Relaxed point defects in SnSiGe2 (I-42d)

Each is one defect in a periodic cell, named by the atoms that it adds and removes. Nearby atoms may have rearranged, and its site needn't be the most stable one. Unless it was free, the lattice is the bulk crystal's, which may come from another functional.

One interstitial Ge atom (Ge25Si12Sn12, charge -3, atomic moments summing to 0.5 μB), loosely relaxed in r2SCAN:
49
Lattice="2.9187 -8.7562 -5.7878 2.9187 8.7562 -5.7878 8.7562 -2.9187 5.7878" pbc="T T T"
Sn 5.848 -2.967 -8.664
Sn 5.875 2.89 -8.67
Ge 4.37 -4.697 -7.288
Ge 7.38 -1.308 -7.248
Ge 4.42 1.192 -7.239
Sn 2.969 -2.963 -5.873
Si 5.933 -5.835 -5.798
Sn 8.897 -3.032 -5.834
Si 5.854 -0.094 -5.789
Si 11.716 -0.069 -5.798
Sn 2.952 2.857 -5.793
Si 5.83 5.832 -5.784
Sn 8.759 2.801 -5.739
Ge 6.318 -3.533 -5.076
Ge 8.358 -5.606 -4.886
Ge 13.016 -4.403 -4.393
Ge 4.667 -7.265 -4.325
Ge 4.556 -1.517 -4.3
Ge 10.453 -1.52 -4.327
Ge 7.078 1.383 -4.306
Ge 4.587 4.357 -4.34
Sn 2.915 0.025 -2.975
Si 5.895 -8.774 -2.915
Si 11.717 -2.998 -2.918
Sn 8.777 -0.067 -2.893
Si 5.871 2.893 -2.904
Si 5.89 -3.035 -2.781
Sn 7.889 -5.129 -2.376
Ge 10.259 -10.06 -1.474
Ge 10.248 -4.277 -1.502
Ge 1.508 -1.652 -1.478
Ge 4.409 1.61 -1.47
Ge 10.303 1.602 -1.503
Ge 7.45 4.127 -1.538
Ge 7.362 -7.555 -1.443
Ge 7.327 -1.694 -1.4
Ge 4.374 -4.236 -1.35
Si 8.864 -2.964 -0.055
Si 8.853 2.827 -0.052
Sn 0.088 0.017 -0.01
Sn 5.956 0.044 0.028
Ge 10.097 -7.332 1.408
Ge 7.573 -4.426 1.375
Ge 4.241 -1.456 1.412
Ge 9.983 -1.459 1.46
Ge 7.473 1.651 1.58
Si 8.832 -5.871 2.844
Sn 5.929 -2.957 2.806
Si 8.71 0 2.803

One interstitial Si atom (Ge24Si13Sn12, charge +2), loosely relaxed in r2SCAN:
49
Lattice="2.9187 -8.7562 -5.7878 2.9187 8.7562 -5.7878 8.7562 -2.9187 5.7878" pbc="T T T"
Sn 5.921 -2.83 -8.571
Ge 4.508 1.168 -7.325
Ge 4.34 -4.561 -7.178
Ge 7.42 -1.209 -7.149
Sn 3.048 2.807 -5.885
Si 5.853 -5.846 -5.801
Si 5.885 -0.007 -5.766
Si 11.657 -0.004 -5.776
Sn 8.799 -2.941 -5.74
Ge 4.581 -7.295 -4.354
Ge 7.072 -4.357 -4.342
Ge 12.939 -4.359 -4.338
Ge 10.414 -1.45 -4.304
Ge 4.569 -1.44 -4.344
Ge 7.119 1.488 -4.331
Ge 4.572 4.381 -4.343
Si 5.864 -8.736 -2.92
Sn 2.954 -5.819 -2.929
Sn 8.705 -5.785 -2.855
Si 5.812 -2.907 -2.902
Si 11.665 -2.927 -2.885
Sn 2.937 0.021 -2.889
Sn 8.735 -0.011 -2.889
Si 5.834 2.925 -2.909
Ge 1.479 -1.652 -1.468
Ge 7.283 -1.662 -1.458
Ge 10.249 1.623 -1.475
Ge 4.391 1.674 -1.454
Ge 7.281 4.222 -1.489
Ge 10.167 -10.075 -1.393
Ge 7.297 -7.501 -1.439
Ge 4.382 -4.192 -1.441
Ge 10.212 -4.173 -1.429
Sn 5.847 -5.837 -0.009
Sn 11.645 -5.809 0.036
Si 2.916 -2.924 -0.023
Si 8.73 -2.919 -0.024
Sn 0.039 -0.02 -0.011
Sn 5.804 -0.033 -0.045
Si 8.734 2.932 -0.039
Ge 7.489 -4.379 1.438
Ge 4.168 -1.466 1.44
Ge 10.007 -1.474 1.444
Ge 7.367 1.484 1.448
Ge 10.009 -7.314 1.456
Si 10.136 1.445 1.452
Si 8.777 -5.82 2.87
Sn 5.843 -2.91 2.855
Si 8.686 -0.022 2.926

One interstitial Si atom (Ge24Si13Sn12, charge +1, atomic moments summing to 0.5 μB), relaxed in r2SCAN:
49
Lattice="2.9187 -8.7562 -5.7878 2.9187 8.7562 -5.7878 8.7562 -2.9187 5.7878" pbc="T T T"
Sn 5.94 -2.874 -8.598
Ge 4.493 1.177 -7.31
Ge 4.336 -4.572 -7.185
Ge 7.405 -1.237 -7.16
Sn 3.066 2.834 -5.851
Si 5.852 -5.85 -5.8
Si 5.883 -0.013 -5.776
Si 11.657 -0.019 -5.771
Sn 2.93 8.735 -5.783
Sn 8.811 -2.95 -5.746
Ge 4.584 -7.307 -4.351
Ge 7.08 -4.359 -4.345
Ge 12.936 -4.372 -4.311
Ge 10.418 -1.457 -4.294
Ge 4.56 -1.436 -4.344
Ge 7.125 1.471 -4.33
Ge 4.637 4.384 -4.346
Si 5.862 -8.744 -2.911
Sn 2.952 -5.825 -2.928
Sn 8.686 -5.802 -2.859
Si 5.819 -2.901 -2.919
Si 11.659 -2.93 -2.882
Sn 2.909 0.017 -2.895
Sn 8.746 -0.014 -2.882
Si 5.857 2.908 -2.913
Ge 4.399 -4.187 -1.46
Ge 7.26 -1.645 -1.451
Ge 10.258 1.622 -1.458
Ge 4.372 1.678 -1.484
Ge 7.293 4.206 -1.494
Ge 10.19 -10.053 -1.402
Ge 7.289 -7.507 -1.417
Ge 10.191 -4.174 -1.437
Ge 1.471 -1.657 -1.443
Sn 5.845 -5.83 0.004
Sn 11.645 -5.808 0.021
Si 2.954 -2.914 -0.031
Si 8.72 -2.907 -0.03
Sn 5.769 -0.004 -0.044
Si 8.726 2.927 -0.03
Ge 7.493 -4.368 1.449
Ge 4.18 -1.458 1.442
Ge 9.995 -1.457 1.433
Ge 7.35 1.48 1.449
Si 10.134 1.478 1.445
Ge 10.009 -7.313 1.454
Si 8.777 -5.822 2.878
Sn 5.845 -2.903 2.873
Si 8.693 0.014 2.879

One interstitial Sn atom (Ge24Si12Sn13, charge +2), relaxed in r2SCAN:
49
Lattice="2.9187 -8.7562 -5.7878 2.9187 8.7562 -5.7878 8.7562 -2.9187 5.7878" pbc="T T T"
Sn 5.979 -2.729 -8.442
Ge 4.594 1.106 -7.389
Ge 4.322 -4.575 -7.145
Ge 7.515 -1.142 -7.069
Sn 3.1 2.718 -6.007
Si 5.858 -5.845 -5.798
Si 11.644 -0.003 -5.763
Sn 8.822 -2.945 -5.708
Si 5.902 -0.007 -5.74
Ge 4.595 -7.294 -4.361
Ge 4.563 4.39 -4.351
Ge 7.071 -4.357 -4.334
Ge 12.934 -4.348 -4.34
Ge 4.57 -1.444 -4.338
Ge 10.416 -1.439 -4.275
Ge 7.104 1.506 -4.318
Sn 2.971 -5.807 -2.952
Si 5.888 -8.714 -2.918
Sn 8.711 -5.786 -2.863
Si 5.809 -2.91 -2.899
Si 11.671 -2.929 -2.887
Sn 2.926 0.01 -2.894
Sn 8.707 -0.016 -2.892
Si 5.8 2.931 -2.917
Ge 1.464 -1.656 -1.472
Ge 7.267 -1.662 -1.45
Ge 10.221 1.629 -1.521
Ge 4.373 1.67 -1.465
Ge 7.239 4.245 -1.524
Ge 10.129 -10.111 -1.359
Ge 7.31 -7.48 -1.431
Ge 4.376 -4.189 -1.437
Ge 10.215 -4.176 -1.437
Sn 5.784 -0.026 -0.051
Si 8.671 2.967 -0.092
Sn 5.835 -5.838 -0.006
Sn 11.642 -5.803 0.042
Si 2.904 -2.916 -0.026
Si 8.719 -2.935 -0.038
Sn 0.038 -0.025 0.001
Ge 7.478 -4.381 1.431
Ge 4.16 -1.46 1.433
Ge 9.995 -1.516 1.434
Ge 7.341 1.475 1.437
Ge 10.006 -7.307 1.454
Sn 10.294 1.436 1.46
Sn 5.826 -2.912 2.841
Si 8.765 -5.821 2.859
Si 8.614 -0.077 2.961

One interstitial Sn atom (Ge24Si12Sn13, charge +1, atomic moments summing to 0.4 μB), relaxed in r2SCAN:
49
Lattice="2.9187 -8.7562 -5.7878 2.9187 8.7562 -5.7878 8.7562 -2.9187 5.7878" pbc="T T T"
Sn 5.987 -2.73 -8.421
Ge 4.632 1.025 -7.41
Ge 4.332 -4.57 -7.164
Ge 7.53 -1.125 -7.048
Sn 3.146 2.705 -6.124
Si 5.857 -5.84 -5.794
Si 11.644 -0.017 -5.759
Sn 8.746 2.925 -5.78
Sn 2.925 8.739 -5.779
Sn 8.816 -2.945 -5.702
Si 5.9 -0.019 -5.723
Ge 4.598 -7.298 -4.367
Ge 12.906 -4.368 -4.35
Ge 4.557 4.374 -4.371
Ge 7.083 -4.373 -4.315
Ge 4.563 -1.457 -4.323
Ge 10.422 -1.447 -4.261
Ge 7.098 1.504 -4.303
Si 5.886 -8.709 -2.92
Sn 2.96 -5.83 -2.948
Sn 8.725 -5.806 -2.853
Si 11.662 -2.954 -2.89
Si 5.815 -2.92 -2.887
Sn 2.918 0.014 -2.901
Sn 8.724 -0.003 -2.876
Si 5.777 2.926 -2.927
Ge 1.45 -1.642 -1.458
Ge 4.362 1.669 -1.462
Ge 10.193 1.681 -1.483
Ge 7.19 4.255 -1.524
Ge 10.145 -10.08 -1.38
Ge 7.299 -7.483 -1.416
Ge 4.363 -4.193 -1.435
Ge 10.206 -4.179 -1.419
Ge 7.27 -1.656 -1.44
Si 8.607 2.986 -0.112
Sn 11.634 -5.822 0.048
Si 2.895 -2.913 -0.025
Si 8.721 -2.922 -0.022
Sn 5.785 -0.016 -0.04
Ge 7.478 -4.371 1.449
Ge 4.159 -1.457 1.437
Ge 10.041 -1.48 1.395
Ge 7.368 1.473 1.441
Sn 10.377 1.468 1.369
Ge 9.987 -7.317 1.477
Si 8.758 -5.821 2.876
Sn 5.814 -2.912 2.867
Si 8.664 -0.056 2.925
